Relaxed crystal structures

Y4O4S3 (Amm2), relaxed in HSE06:
{"group": "Amm2", "cell": {"a": 8.136, "b": 3.766, "c": 12.077}, "sites": [["Y", "2a", 0, 0, 0], ["Y", "2b", 0.5, 0, 0.0176], ["Y", "4c", 0.2358, 0, 0.6857], ["O", "2a", 0, 0, 0.5923], ["O", "2b", 0.5, 0, 0.6188], ["O", "4c", 0.2449, 0, 0.0851], ["S", "2a", 0, 0, 0.3175], ["S", "4c", 0.369, 0, 0.3513]]}

Y4O4S3 (Cm), relaxed in HSE06:
{"group": "Cm", "cell": {"a": 7.514, "b": 8.17, "c": 6.363, "beta": 107.34}, "sites": [["Y", "2a", 0.0045, 0, 0.018], ["Y", "2a", 0.4982, 0, 0.0126], ["Y", "4b", 0.3405, 0.2518, 0.3673], ["O", "2a", 0.3047, 0, 0.2111], ["O", "2a", 0.7962, 0, 0.211], ["O", "4b", 0.0397, 0.2488, 0.1668], ["S", "2a", 0.1579, 0, 0.653], ["S", "4b", 0.1717, 0.3692, 0.6942]]}
